Relaxed structures from a DFT study of AlMe3 adsorbed on fluorinated MgO(111), with 13.1 bridging F per nm²

They can include metastable forms and reference structures, such as a clean host or a free molecule. Learned potentials proposed many of the starting structures, and made any amorphous part.

A slab (AlC3F24H9Mg36O24), relaxed in r2SCAN+rVV10 with the first 24 atoms held:
97
Lattice="10.2758 0 0 -5.1379 8.8991 0 0 0 28" pbc="T T F"
F 3.424 0.003 5
F 8.561 0.003 5
F 0.855 1.486 5
F 5.992 1.486 5
F -1.715 2.969 5
F 3.424 2.969 5
F 0.855 4.452 5
F 5.992 4.452 5
F -1.714 5.936 5
F 3.424 5.936 5
F -4.283 7.419 5
F 0.855 7.419 5
Mg -0.002 0.003 5.961
Mg 5.136 0.003 5.961
Mg 2.567 1.486 5.961
Mg 7.705 1.486 5.961
Mg -0.002 2.969 5.961
Mg 5.136 2.969 5.961
Mg -2.571 4.452 5.961
Mg 2.567 4.452 5.961
Mg -0.002 5.936 5.961
Mg 5.136 5.936 5.961
Mg -2.571 7.419 5.961
Mg 2.567 7.419 5.961
O 1.711 0.003 7.175
O 6.849 0.003 7.176
O -0.857 1.488 7.178
O 4.28 1.486 7.176
O 1.71 2.97 7.179
O 6.848 2.969 7.176
O -0.857 4.452 7.178
O 4.277 4.452 7.179
O -3.427 5.935 7.175
O 1.711 5.935 7.178
O -0.856 7.417 7.179
O 4.28 7.419 7.175
Mg 3.424 0.002 8.388
Mg 8.562 0.004 8.388
Mg 0.856 1.485 8.39
Mg 5.992 1.486 8.389
Mg 3.424 2.968 8.389
Mg 8.56 2.97 8.389
Mg 0.855 4.452 8.389
Mg 5.992 4.452 8.388
Mg -1.716 5.935 8.389
Mg 3.424 5.937 8.389
Mg -4.283 7.419 8.387
Mg 0.856 7.42 8.389
O -0.002 0.004 9.596
O 5.137 0.001 9.6
O 2.57 1.485 9.595
O 7.706 1.488 9.6
O 0.002 2.978 9.611
O 5.134 2.969 9.6
O 2.558 4.451 9.611
O 7.704 4.451 9.595
O 0.004 5.928 9.611
O 5.136 5.935 9.596
O -2.57 7.419 9.596
O 2.567 7.421 9.595
Mg 6.851 0.005 10.817
Mg -0.858 1.485 10.822
Mg 4.281 1.484 10.817
Mg 1.715 2.962 10.813
Mg 6.846 2.97 10.817
Mg -0.866 4.453 10.813
Mg 4.281 4.452 10.821
Mg 1.716 5.943 10.812
Mg 6.843 5.935 10.814
Mg -0.858 7.419 10.822
Mg 4.283 7.424 10.814
Mg -3.424 8.897 10.814
F 3.425 0.003 11.774
F 8.561 0.004 11.774
F 0.861 1.482 11.755
F 5.993 1.486 11.774
F -1.716 2.974 11.773
F 3.421 2.965 11.772
F 5.992 4.452 11.774
F -1.721 5.933 11.755
F 3.424 5.943 11.754
F -4.283 7.419 11.77
F 0.86 7.418 11.772
F 0.856 4.453 11.855
H -0.593 2.32 14.069
H 3.444 4.262 14.065
H -0.254 6.79 14.068
H 1.095 1.861 14.325
H -1.498 5.56 14.325
H 3.002 5.954 14.328
Al 0.865 4.458 14.372
C 0.328 2.59 14.592
C 2.752 4.924 14.592
C -0.483 5.859 14.592
H 0.119 2.442 15.66
H 2.985 4.813 15.659
H -0.506 6.114 15.659

A slab (AlC3F24H9Mg36O24), relaxed in r2SCAN+rVV10 with the first 24 atoms held:
97
Lattice="10.2758 0 0 -5.1379 8.8991 0 0 0 28" pbc="T T F"
F 3.424 0.003 5
F 8.561 0.003 5
F 0.855 1.486 5
F 5.992 1.486 5
F -1.715 2.969 5
F 3.424 2.969 5
F 0.855 4.452 5
F 5.992 4.452 5
F -1.714 5.936 5
F 3.424 5.936 5
F -4.283 7.419 5
F 0.855 7.419 5
Mg -0.002 0.003 5.961
Mg 5.136 0.003 5.961
Mg 2.567 1.486 5.961
Mg 7.705 1.486 5.961
Mg -0.002 2.969 5.961
Mg 5.136 2.969 5.961
Mg -2.571 4.452 5.961
Mg 2.567 4.452 5.961
Mg -0.002 5.936 5.961
Mg 5.136 5.936 5.961
Mg -2.571 7.419 5.961
Mg 2.567 7.419 5.961
O 1.71 0.004 7.178
O 6.849 0.003 7.175
O -0.857 1.486 7.178
O 4.277 1.486 7.178
O 1.71 2.968 7.178
O 6.848 2.969 7.176
O -0.857 4.45 7.178
O 4.28 4.453 7.176
O -3.427 5.935 7.176
O 1.711 5.936 7.175
O -0.858 7.419 7.175
O 4.281 7.421 7.178
Mg 3.424 0.002 8.389
Mg 8.56 0.003 8.389
Mg 0.855 1.486 8.388
Mg 5.991 1.486 8.388
Mg 3.424 2.97 8.389
Mg 8.56 2.969 8.389
Mg 0.855 4.454 8.389
Mg 5.992 4.452 8.388
Mg -1.714 5.935 8.388
Mg 3.424 5.936 8.388
Mg -4.282 7.418 8.389
Mg 0.855 7.419 8.387
O 0.004 0.01 9.611
O 5.135 0.003 9.596
O 2.558 1.487 9.611
O 7.703 1.487 9.595
O 0.002 2.961 9.61
O 5.134 2.969 9.598
O -2.57 4.451 9.598
O 2.569 4.453 9.595
O -0.002 5.934 9.596
O 5.137 5.937 9.598
O -2.571 7.417 9.595
O 2.568 7.419 9.596
Mg 6.844 0.003 10.814
Mg 4.28 1.486 10.822
Mg 9.41 1.485 10.812
Mg 1.715 2.976 10.812
Mg 6.845 2.969 10.815
Mg -0.858 4.453 10.822
Mg 4.281 4.455 10.815
Mg -3.425 5.933 10.815
Mg 1.714 5.94 10.814
Mg -0.856 7.414 10.814
Mg 4.28 7.418 10.822
Mg -3.423 8.895 10.812
F 8.556 0.006 11.758
F 5.992 1.487 11.774
F 3.421 2.975 11.769
F 8.558 2.964 11.769
F 0.861 4.455 11.758
F 5.993 4.452 11.773
F -1.715 5.935 11.773
F 3.424 5.935 11.773
F -4.277 7.418 11.769
F 0.855 7.418 11.77
F -1.715 8.895 11.758
F 0.855 1.486 11.851
H 3.415 1.838 14.074
H -0.727 3.53 14.074
H 5.018 7.996 14.074
H 3.075 0.123 14.339
H 8.839 0.248 14.339
H 0.928 4.093 14.338
Al 0.855 1.488 14.396
C 9.87 0.007 14.606
C 2.768 1.136 14.606
C 0.204 3.321 14.606
H 3.004 1.26 15.671
H -0.021 3.463 15.671
H 4.722 8.64 15.671
